Relaxed structures: Pbca PdS2(001) on P4mm BaTiO3(110)

3 cells of PdS2(001) on 4 of BaTiO3(110), with [010] along [1-10]; the film is strained by +1.2% and −1.8% in the plane and +1.1% along its normal. The learned potential PET-MAD placed the film on the substrate, for up to three pairs of terminations. DFT then relaxed up to 6 Å on each side of the interface, with the rest of the substrate held and the rest of the film rigid, and the same atoms of each slab alone.

The interface (28 Ba, 84 O, 36 Pd, 72 S and 28 Ti atoms), relaxed in r2SCAN+rVV10:
248
Lattice="0 5.6231 0 -16.1516 0 0 0 0 56" pbc="T T F"
O -14.178 1.396 7.227
O -10.14 1.396 7.227
O -6.103 1.396 7.227
O -2.065 1.396 7.227
Ba -12.116 5.618 8.248
Ba -8.078 5.618 8.248
Ba -4.04 5.618 8.248
Ba -0.002 5.618 8.248
O -12.187 2.929 8.41
O -8.149 2.929 8.41
O -4.111 2.929 8.41
O -0.073 2.929 8.41
Ti -14.093 2.592 8.491
Ti -10.055 2.592 8.491
Ti -6.017 2.592 8.491
Ti -1.979 2.592 8.491
O -14.195 4.353 9.734
O -10.158 4.353 9.734
O -6.12 4.353 9.734
O -2.082 4.353 9.734
O -14.167 1.456 9.898
O -10.129 1.456 9.898
O -6.091 1.456 9.898
O -2.053 1.456 9.898
Ba -16.135 2.79 11.247
Ba -12.098 2.79 11.247
Ba -8.06 2.79 11.247
Ba -4.022 2.79 11.247
Ti -14.048 5.542 11.204
Ti -10.01 5.542 11.204
Ti -5.972 5.542 11.204
Ti -1.935 5.542 11.204
O -12.204 5.612 11.201
O -8.167 5.612 11.201
O -4.129 5.612 11.201
O -0.091 5.612 11.201
O -14.177 1.406 12.629
O -10.139 1.406 12.629
O -6.101 1.406 12.629
O -2.063 1.406 12.629
O -14.177 4.217 12.629
O -10.139 4.217 12.629
O -6.101 4.217 12.629
O -2.063 4.217 12.629
Ba -16.139 0 14.035
Ba -12.101 0 14.035
Ba -8.063 0 14.035
Ba -4.025 0 14.035
Ti -14.064 2.812 14.035
O -12.198 2.812 14.035
Ti -10.026 2.812 14.035
O -8.161 2.812 14.035
Ti -5.989 2.812 14.035
O -4.123 2.812 14.035
Ti -1.951 2.812 14.035
O -0.085 2.812 14.035
O -14.177 1.406 15.441
O -10.139 1.406 15.441
O -6.101 1.406 15.441
O -2.063 1.406 15.441
O -14.177 4.217 15.441
O -10.139 4.217 15.441
O -6.101 4.217 15.441
O -2.063 4.217 15.441
Ti -14.064 0 16.847
O -12.198 0 16.847
Ti -10.026 0 16.847
O -8.161 0 16.847
Ti -5.989 0 16.847
O -4.123 0 16.847
Ti -1.951 0 16.847
O -0.085 0 16.847
Ba -16.139 2.812 16.847
Ba -12.101 2.812 16.847
Ba -8.063 2.812 16.847
Ba -4.025 2.812 16.847
O -14.177 1.406 18.252
O -10.139 1.406 18.252
O -6.101 1.406 18.252
O -2.063 1.406 18.252
O -14.177 4.217 18.252
O -10.139 4.217 18.252
O -6.101 4.217 18.252
O -2.063 4.217 18.252
Ba -16.139 0 19.658
Ba -12.101 0 19.658
Ba -8.063 0 19.658
Ba -4.025 0 19.658
Ti -14.064 2.812 19.658
O -12.198 2.812 19.658
Ti -10.026 2.812 19.658
O -8.161 2.812 19.658
Ti -5.989 2.812 19.658
O -4.123 2.812 19.658
Ti -1.951 2.812 19.658
O -0.085 2.812 19.658
O -10.151 1.43 21.05
O -2.065 1.448 21.03
O -14.186 1.424 21.097
O -6.106 1.452 21.05
O -14.176 4.231 21.104
O -10.141 4.236 21.118
O -6.095 4.25 21.122
O -2.052 4.246 21.119
Ba -12.093 2.845 22.437
Ba -4.033 2.825 22.449
Ba -0.026 2.83 22.437
Ti -14.097 5.621 22.406
O -12.251 0.037 22.509
O -8.171 0.031 22.516
O -4.112 0.032 22.507
O -0.071 0.036 22.496
Ba -8.05 2.831 22.456
Ti -9.993 5.598 22.486
Ti -5.955 5.574 22.524
Ti -1.949 5.583 22.511
O -2.032 1.563 23.731
O -10.151 1.528 23.77
O -6.086 1.519 23.792
O -14.209 1.43 23.933
O -14.229 4.299 23.968
O -10.19 4.407 24.004
O -6.106 4.409 24.017
O -2.046 4.436 24.006
Ti -14.155 2.802 25.081
Ti -6.007 2.636 25.207
Ti -2.007 2.637 25.184
Ti -10.037 2.675 25.179
Ba -12.121 0.071 25.32
O -12.309 2.95 25.272
O -8.154 2.923 25.273
O -4.057 2.915 25.278
O -0.035 2.938 25.293
Ba -0.019 5.621 25.51
Ba -8.104 0.037 25.583
Ba -4.061 5.61 25.639
O -1.982 1.333 26.341
O -10.268 1.478 26.419
O -6.092 1.437 26.46
O -14.223 1.573 26.77
S -12.149 4.197 28.188
S -13.852 1.355 28.289
S -1.708 4.157 28.353
S -6.889 4.185 28.602
S -8.444 1.363 28.679
S -3.273 1.414 28.672
Pd -14.416 4.785 28.736
Pd -11.731 1.998 28.85
Pd -1.044 1.992 28.977
Pd -9.053 4.806 29.22
Pd -3.722 4.822 29.304
Pd -6.38 2.014 29.384
S -14.992 2.608 29.42
S -0.425 5.425 29.398
S -11.276 5.424 29.618
S -9.67 2.608 29.771
S -5.866 5.434 29.927
S -4.239 2.648 30.013
S -13.936 5.322 32.241
S -12.34 2.512 32.254
S -6.965 2.52 32.29
S -1.552 2.513 32.251
S -8.553 5.324 32.266
S -3.15 5.324 32.271
Pd -14.473 1.882 32.905
Pd -9.098 1.885 32.901
Pd -3.709 1.888 32.878
Pd -11.793 4.695 32.891
Pd -6.406 4.701 32.895
Pd -1.018 4.694 32.899
S -11.232 1.259 33.519
S -5.848 1.259 33.519
S -0.464 1.259 33.519
S -15.034 4.071 33.52
S -9.65 4.071 33.52
S -4.267 4.071 33.52
S -13.921 1.26 36.08
S -8.537 1.26 36.08
S -3.153 1.26 36.08
S -12.345 4.073 36.082
S -6.961 4.073 36.082
S -1.577 4.073 36.082
Pd -11.786 1.887 36.706
Pd -6.402 1.887 36.706
Pd -1.018 1.887 36.706
Pd -14.479 4.697 36.708
Pd -9.095 4.697 36.708
Pd -3.711 4.697 36.708
S -15.033 2.509 37.33
S -9.649 2.509 37.33
S -4.265 2.509 37.33
S -11.232 5.324 37.331
S -5.848 5.324 37.331
S -0.465 5.324 37.331
S -12.343 2.51 39.894
S -6.959 2.51 39.894
S -1.575 2.51 39.894
S -13.923 5.321 39.895
S -8.539 5.321 39.895
S -3.155 5.321 39.895
Pd -14.479 1.886 40.519
Pd -9.095 1.886 40.519
Pd -3.711 1.886 40.519
Pd -11.787 4.695 40.518
Pd -6.403 4.695 40.518
Pd -1.019 4.695 40.518
S -11.232 1.259 41.144
S -5.848 1.259 41.144
S -0.464 1.259 41.144
S -15.034 4.071 41.145
S -9.65 4.071 41.145
S -4.267 4.071 41.145
S -13.921 1.26 43.706
S -8.537 1.26 43.706
S -3.153 1.26 43.706
S -12.345 4.073 43.707
S -6.961 4.073 43.707
S -1.577 4.073 43.707
Pd -11.786 1.887 44.331
Pd -6.402 1.887 44.331
Pd -1.018 1.887 44.331
Pd -14.479 4.697 44.333
Pd -9.095 4.697 44.333
Pd -3.711 4.697 44.333
S -15.03 2.512 44.946
S -9.647 2.512 44.946
S -4.263 2.512 44.946
S -11.234 5.326 44.948
S -5.85 5.326 44.948
S -0.466 5.326 44.948
S -12.338 2.498 47.484
S -6.954 2.498 47.484
S -1.57 2.498 47.484
S -13.923 5.309 47.482
S -8.539 5.309 47.482
S -3.156 5.309 47.482
Pd -14.485 1.873 48.08
Pd -9.101 1.873 48.08
Pd -3.717 1.873 48.08
Pd -11.778 4.684 48.081
Pd -6.394 4.684 48.081
Pd -1.011 4.684 48.081
S -11.236 1.242 48.736
S -5.852 1.242 48.736
S -0.468 1.242 48.736
S -15.027 4.054 48.735
S -9.643 4.054 48.735
S -4.259 4.054 48.735

The strained slab of Pbca PdS2(001) alone (36 Pd and 72 S atoms), relaxed in r2SCAN+rVV10:
108
Lattice="0 5.6231 0 -16.1516 0 0 0 0 33.6" pbc="T T F"
S -13.929 1.239 6.668
S -8.546 1.239 6.668
S -3.161 1.239 6.667
S -12.341 4.05 6.668
S -1.573 4.049 6.667
S -6.957 4.05 6.668
Pd -11.802 1.873 7.337
Pd -6.418 1.874 7.337
Pd -1.033 1.873 7.336
Pd -14.468 4.686 7.337
Pd -9.085 4.685 7.338
Pd -3.701 4.685 7.336
S -15.031 2.499 7.93
S -9.647 2.498 7.93
S -4.263 2.498 7.929
S -11.239 5.309 7.93
S -5.855 5.31 7.929
S -0.472 5.309 7.929
S -12.341 2.509 10.452
S -6.957 2.509 10.452
S -1.573 2.509 10.452
S -13.932 5.321 10.453
S -8.548 5.32 10.452
S -3.164 5.32 10.452
Pd -14.483 1.882 11.076
Pd -9.099 1.882 11.076
Pd -3.715 1.882 11.076
Pd -11.79 4.693 11.076
Pd -6.406 4.693 11.076
Pd -1.022 4.693 11.076
S -11.235 1.253 11.706
S -5.851 1.253 11.706
S -0.467 1.253 11.706
S -15.038 4.065 11.707
S -9.654 4.065 11.707
S -4.27 4.065 11.707
S -13.924 1.253 14.268
S -8.54 1.253 14.268
S -3.156 1.253 14.268
S -12.348 4.067 14.269
S -6.964 4.067 14.269
S -1.58 4.067 14.269
Pd -11.789 1.88 14.893
Pd -6.405 1.88 14.893
Pd -1.022 1.88 14.893
Pd -14.483 4.691 14.896
Pd -9.099 4.691 14.896
Pd -3.715 4.691 14.896
S -15.036 2.503 15.518
S -9.652 2.503 15.518
S -4.268 2.503 15.518
S -11.236 5.317 15.518
S -5.852 5.317 15.518
S -0.468 5.317 15.518
S -12.347 2.503 18.082
S -6.963 2.503 18.082
S -1.579 2.503 18.082
S -13.926 5.314 18.082
S -8.542 5.314 18.082
S -3.159 5.314 18.082
Pd -14.482 1.879 18.707
Pd -9.098 1.879 18.707
Pd -3.715 1.879 18.707
Pd -11.79 4.689 18.706
Pd -6.406 4.689 18.706
Pd -1.022 4.689 18.706
S -11.235 1.253 19.331
S -5.851 1.253 19.331
S -0.467 1.253 19.331
S -15.038 4.065 19.333
S -9.654 4.065 19.333
S -4.27 4.065 19.333
S -13.924 1.253 21.893
S -8.54 1.253 21.893
S -3.156 1.253 21.893
S -12.348 4.067 21.895
S -6.964 4.067 21.895
S -1.58 4.067 21.895
Pd -11.789 1.88 22.519
Pd -6.405 1.88 22.519
Pd -1.022 1.88 22.519
Pd -14.483 4.691 22.521
Pd -9.099 4.691 22.521
Pd -3.715 4.691 22.521
S -15.034 2.505 23.134
S -9.65 2.505 23.134
S -4.266 2.505 23.134
S -11.238 5.319 23.136
S -5.854 5.319 23.136
S -0.47 5.319 23.136
S -12.341 2.492 25.672
S -6.957 2.492 25.672
S -1.573 2.492 25.672
S -13.927 5.303 25.67
S -8.543 5.303 25.67
S -3.159 5.303 25.67
Pd -14.488 1.866 26.268
Pd -9.104 1.866 26.268
Pd -3.72 1.866 26.268
Pd -11.782 4.677 26.269
Pd -6.398 4.677 26.269
Pd -1.014 4.677 26.269
S -11.239 1.235 26.923
S -5.855 1.235 26.923
S -0.471 1.235 26.923
S -15.03 4.048 26.923
S -9.646 4.048 26.923
S -4.263 4.048 26.923
